Relaxed surfaces of Ru8NiZn7Sb8 (Fm-3m)

Miller indices refer to the conventional cell with roughly a = 11.9 Å. A slab's termination, or an adsorbate's site, needn't be the most stable one. Unless it was free, the lattice is the bulk crystal's, which may come from another functional.

A (111) slab (2 Ni, 16 Ru, 16 Sb and 14 Zn atoms), relaxed in RPBE with the first 24 atoms held:
48
Lattice="8.5727 0 0 -4.2863 7.4241 0 0 0 27.5292" pbc="T T F"
Ru -2.131 3.719 10.69
Ru 2.131 3.719 10.69
Ru 0 7.41 10.69
Sb 4.286 2.475 11.57
Sb 0 2.286 11.704
Sb -2.307 6.281 11.704
Sb 2.307 6.281 11.704
Ru 0 4.949 12.43
Ni 0 0 13.32
Zn 4.286 0 13.32
Zn -2.143 3.712 13.32
Zn 2.143 3.712 13.32
Ru 4.286 2.475 14.21
Sb 1.979 1.143 14.936
Sb 6.593 1.143 14.936
Sb 4.286 5.139 14.936
Sb 0 4.949 15.07
Ru 4.286 0.014 15.949
Ru 2.155 3.705 15.949
Ru 6.417 3.705 15.949
Zn 0 2.475 16.819
Zn 4.286 2.475 16.819
Zn -2.143 6.187 16.819
Zn 2.143 6.187 16.819
Ru 0 4.949 7.241
Sb 4.286 0.017 7.92
Sb 2.158 3.704 7.92
Sb 6.415 3.704 7.92
Sb 0 0 8.181
Ru 0 2.458 9.002
Ru -2.158 6.195 9.002
Ru 2.158 6.195 9.002
Zn 2.225 1.285 9.724
Zn 6.348 1.285 9.724
Zn 4.286 4.855 9.724
Zn 0 4.949 9.814
Ru 2.141 1.236 17.65
Ru 6.431 1.236 17.65
Ru 4.286 4.952 17.65
Sb -2 3.795 18.681
Sb 2 3.795 18.681
Sb 0 7.259 18.681
Sb 0 0 18.769
Ru 4.286 2.475 19.46
Ni 0 4.949 19.586
Zn 2.202 1.271 20.365
Zn 6.371 1.271 20.365
Zn 4.286 4.882 20.365

A (111) slab with H added as an adsorbate (1 H, 2 Ni, 16 Ru, 16 Sb and 14 Zn atoms), relaxed in RPBE with the first 36 atoms held:
49
Lattice="8.5727 0 0 -4.2863 7.4241 0 0 0 27.5292" pbc="T T F"
Ru 0 4.949 5.991
Sb 4.286 0.017 6.67
Sb 2.158 3.704 6.67
Sb 6.415 3.704 6.67
Sb 0 0 6.931
Ru 0 2.458 7.752
Ru -2.158 6.195 7.752
Ru 2.158 6.195 7.752
Zn 2.225 1.285 8.474
Zn 6.348 1.285 8.474
Zn 4.286 4.855 8.474
Zn 0 4.949 8.564
Ru -2.131 3.719 9.44
Ru 2.131 3.719 9.44
Ru 0 7.41 9.44
Sb 4.286 2.475 10.32
Sb 0 2.286 10.454
Sb -2.307 6.281 10.454
Sb 2.307 6.281 10.454
Ru 0 4.949 11.18
Ni 0 0 12.07
Zn 4.286 0 12.07
Zn -2.143 3.712 12.07
Zn 2.143 3.712 12.07
Ru 4.286 2.475 12.96
Sb 1.979 1.143 13.686
Sb 6.593 1.143 13.686
Sb 4.286 5.139 13.686
Sb 0 4.949 13.82
Ru 4.286 0.014 14.699
Ru 2.155 3.705 14.699
Ru 6.417 3.705 14.699
Zn 0 2.475 15.569
Zn 4.286 2.475 15.569
Zn -2.143 6.187 15.569
Zn 2.143 6.187 15.569
Ru 2.166 1.25 16.388
Ru 6.408 1.251 16.408
Ru 4.287 4.923 16.408
Sb -2.001 3.794 17.439
Sb 2.006 3.802 17.427
Sb 0.009 7.26 17.427
Sb 4.278 7.419 17.572
Ni 0.006 4.953 18.315
Ru 4.289 2.476 18.378
Zn 2.119 1.223 19.003
Zn 6.414 1.289 19.146
Zn 4.323 4.91 19.146
H 3.599 2.078 19.874

A (111) slab with H added as an adsorbate (1 H, 2 Ni, 16 Ru, 16 Sb and 14 Zn atoms), relaxed in RPBE with the first 36 atoms held:
49
Lattice="8.5727 0 0 -4.2863 7.4241 0 0 0 27.5292" pbc="T T F"
Zn 2.202 1.271 5.915
Zn 6.371 1.271 5.915
Zn 4.286 4.882 5.915
Ni 0 4.949 6.693
Ru 4.286 2.475 6.819
Sb 0 0 7.51
Sb -2 3.795 7.598
Sb 2 3.795 7.598
Sb 0 7.259 7.598
Ru 2.141 1.236 8.629
Ru 6.431 1.236 8.629
Ru 4.286 4.952 8.629
Zn 0 2.475 9.46
Zn 4.286 2.475 9.46
Zn -2.143 6.187 9.46
Zn 2.143 6.187 9.46
Ru 4.286 0.014 10.33
Ru 2.155 3.705 10.33
Ru 6.417 3.705 10.33
Sb 0 4.949 11.21
Sb 1.979 1.143 11.343
Sb 6.593 1.143 11.343
Sb 4.286 5.139 11.343
Ru 4.286 2.475 12.07
Ni 0 0 12.96
Zn 4.286 0 12.96
Zn -2.143 3.712 12.96
Zn 2.143 3.712 12.96
Ru 0 4.949 13.849
Sb 0 2.286 14.576
Sb -2.307 6.281 14.576
Sb 2.307 6.281 14.576
Sb 4.286 2.475 14.709
Ru -2.131 3.719 15.589
Ru 2.131 3.719 15.589
Ru 0 7.41 15.589
Zn -0.003 4.948 16.429
Zn 2.221 1.282 16.568
Zn 6.332 1.295 16.589
Zn 4.287 4.836 16.589
Ru -0.009 2.469 17.276
Ru -2.153 6.182 17.276
Ru 2.148 6.19 17.269
Sb 0.002 0.001 18.115
Sb 4.278 0.007 18.381
Sb 2.145 3.702 18.381
Sb 6.37 3.678 18.414
Ru -0.031 4.932 19.062
H -0.566 4.622 20.572
